Relaxed structures: TlInCl6

Biaxial strain was applied to TlInCl6 in the (001) plane. Positive strain is tensile. Indices refer to the conventional cell of the ordered crystal (C2). The atoms and the rest of the lattice relaxed, so that the only stress is the imposed one.

TlInCl6 (C2), relaxed in HSE06+D3 (VASP):
{"group": "C2", "cell": {"a": 6.555, "b": 11.346, "c": 6.548, "beta": 109.1}, "sites": [["Cl", "4c", 0.219, 0.9961, 0.2369], ["Cl", "4c", 0.2403, 0.8242, 0.7666], ["Cl", "4c", 0.2483, 0.6799, 0.2345], ["In", "2a", 0, 0.8334, 0], ["Tl", "2a", 0, 0.1663, 0]]}

TlInCl6 (C2), -1.2% biaxial strain in the (001) plane, relaxed in HSE06+D3 (VASP):
{"group": "C2", "cell": {"a": 6.475, "b": 11.209, "c": 6.571, "beta": 108.84}, "sites": [["Cl", "4c", 0.2235, 0.996, 0.237], ["Cl", "4c", 0.2417, 0.8261, 0.766], ["Cl", "4c", 0.2468, 0.678, 0.235], ["In", "2a", 0, 0.8334, 0], ["Tl", "2a", 0, 0.1664, 0]]}

TlInCl6 (C2), -1.2% biaxial strain in the (001) plane, relaxed in rev-vdW-DF2 (VASP):
{"group": "C2", "cell": {"a": 6.453, "b": 11.161, "c": 6.316, "beta": 109.58}, "sites": [["Cl", "4c", 0.2365, 0.9952, 0.2518], ["Cl", "4c", 0.2408, 0.8312, 0.7532], ["Cl", "4c", 0.2458, 0.6738, 0.2488], ["In", "2a", 0, 0.8333, 0], ["Tl", "2a", 0, 0.1662, 0]]}

TlInCl6 (C2), -1.2% biaxial strain in the (001) plane, relaxed in r2SCAN+D3(BJ) (VASP):
{"group": "C2", "cell": {"a": 6.433, "b": 11.122, "c": 6.325, "beta": 109.5}, "sites": [["Cl", "4c", 0.2329, 0.9955, 0.2489], ["Cl", "4c", 0.2407, 0.8297, 0.7557], ["Cl", "4c", 0.2466, 0.675, 0.246], ["In", "2a", 0, 0.8333, 0], ["Tl", "2a", 0, 0.1663, 0]]}

TlInCl6 (C2), -2.4% biaxial strain in the (001) plane, relaxed in HSE06+D3 (VASP):
{"group": "C2", "cell": {"a": 6.397, "b": 11.073, "c": 6.596, "beta": 108.59}, "sites": [["Cl", "4c", 0.2279, 0.996, 0.2371], ["Cl", "4c", 0.2431, 0.828, 0.7654], ["Cl", "4c", 0.2453, 0.6761, 0.2354], ["In", "2a", 0, 0.8334, 0], ["Tl", "2a", 0, 0.1664, 0]]}

TlInCl6 (C2), -2.4% biaxial strain in the (001) plane, relaxed in rev-vdW-DF2 (VASP):
{"group": "C2", "cell": {"a": 6.375, "b": 11.026, "c": 6.344, "beta": 109.27}, "sites": [["Cl", "4c", 0.2407, 0.9952, 0.2516], ["Cl", "4c", 0.2422, 0.8329, 0.7525], ["Cl", "4c", 0.2443, 0.6721, 0.2493], ["In", "2a", 0, 0.8332, 0], ["Tl", "2a", 0, 0.1663, 0]]}

TlInCl6 (C2), -2.4% biaxial strain in the (001) plane, relaxed in r2SCAN+D3(BJ) (VASP):
{"group": "C2", "cell": {"a": 6.355, "b": 10.987, "c": 6.354, "beta": 109.21}, "sites": [["Cl", "4c", 0.2373, 0.9955, 0.2488], ["Cl", "4c", 0.242, 0.8315, 0.7551], ["Cl", "4c", 0.2452, 0.6732, 0.2464], ["In", "2a", 0, 0.8333, 0], ["Tl", "2a", 0, 0.1664, 0]]}

TlInCl6 (C2), -3.6% biaxial strain in the (001) plane, relaxed in HSE06+D3 (VASP):
{"group": "C2", "cell": {"a": 6.318, "b": 10.937, "c": 6.606, "beta": 108.28}, "sites": [["Cl", "4c", 0.2321, 0.996, 0.2377], ["Cl", "4c", 0.2436, 0.6742, 0.2364], ["Cl", "4c", 0.2447, 0.8299, 0.7644], ["In", "2a", 0, 0.8333, 0], ["Tl", "2a", 0, 0.1665, 0]]}

TlInCl6 (C2), -3.6% biaxial strain in the (001) plane, relaxed in rev-vdW-DF2 (VASP):
{"group": "C2", "cell": {"a": 6.296, "b": 10.89, "c": 6.374, "beta": 108.96}, "sites": [["Cl", "4c", 0.243, 0.6704, 0.2499], ["Cl", "4c", 0.2434, 0.8346, 0.7518], ["Cl", "4c", 0.2447, 0.9952, 0.2515], ["In", "2a", 0, 0.8331, 0], ["Tl", "2a", 0, 0.1664, 0]]}

TlInCl6 (C2), -3.6% biaxial strain in the (001) plane, relaxed in r2SCAN+D3(BJ) (VASP):
{"group": "C2", "cell": {"a": 6.277, "b": 10.852, "c": 6.382, "beta": 108.93}, "sites": [["Cl", "4c", 0.2415, 0.9955, 0.2489], ["Cl", "4c", 0.2433, 0.8332, 0.7545], ["Cl", "4c", 0.2439, 0.6714, 0.247], ["In", "2a", 0, 0.8332, 0], ["Tl", "2a", 0, 0.1664, 0]]}

TlInCl6 (C2), -3.6% biaxial strain in the (001) plane, other dimensions held, relaxed in HSE06+D3 (VASP):
{"group": "C2", "cell": {"a": 6.318, "b": 10.937, "c": 6.522, "beta": 108.48}, "sites": [["Cl", "4c", 0.233, 0.996, 0.2407], ["Cl", "4c", 0.244, 0.6739, 0.239], ["Cl", "4c", 0.2444, 0.8302, 0.762], ["In", "2a", 0, 0.8333, 0], ["Tl", "2a", 0, 0.1664, 0]]}

TlInCl6 (C2), -3.6% biaxial strain in the (001) plane, other dimensions held, relaxed in rev-vdW-DF2 (VASP):
{"group": "C2", "cell": {"a": 6.296, "b": 10.89, "c": 6.263, "beta": 109.22}, "sites": [["Cl", "4c", 0.2433, 0.8352, 0.7488], ["Cl", "4c", 0.2434, 0.6699, 0.2534], ["Cl", "4c", 0.2465, 0.9952, 0.2551], ["In", "2a", 0, 0.8331, 0], ["Tl", "2a", 0, 0.1663, 0]]}

TlInCl6 (C2), -3.6% biaxial strain in the (001) plane, other dimensions held, relaxed in r2SCAN+D3(BJ) (VASP):
{"group": "C2", "cell": {"a": 6.277, "b": 10.852, "c": 6.275, "beta": 109.12}, "sites": [["Cl", "4c", 0.2429, 0.9955, 0.2524], ["Cl", "4c", 0.2433, 0.8337, 0.7515], ["Cl", "4c", 0.244, 0.671, 0.2502], ["In", "2a", 0, 0.8332, 0], ["Tl", "2a", 0, 0.1663, 0]]}
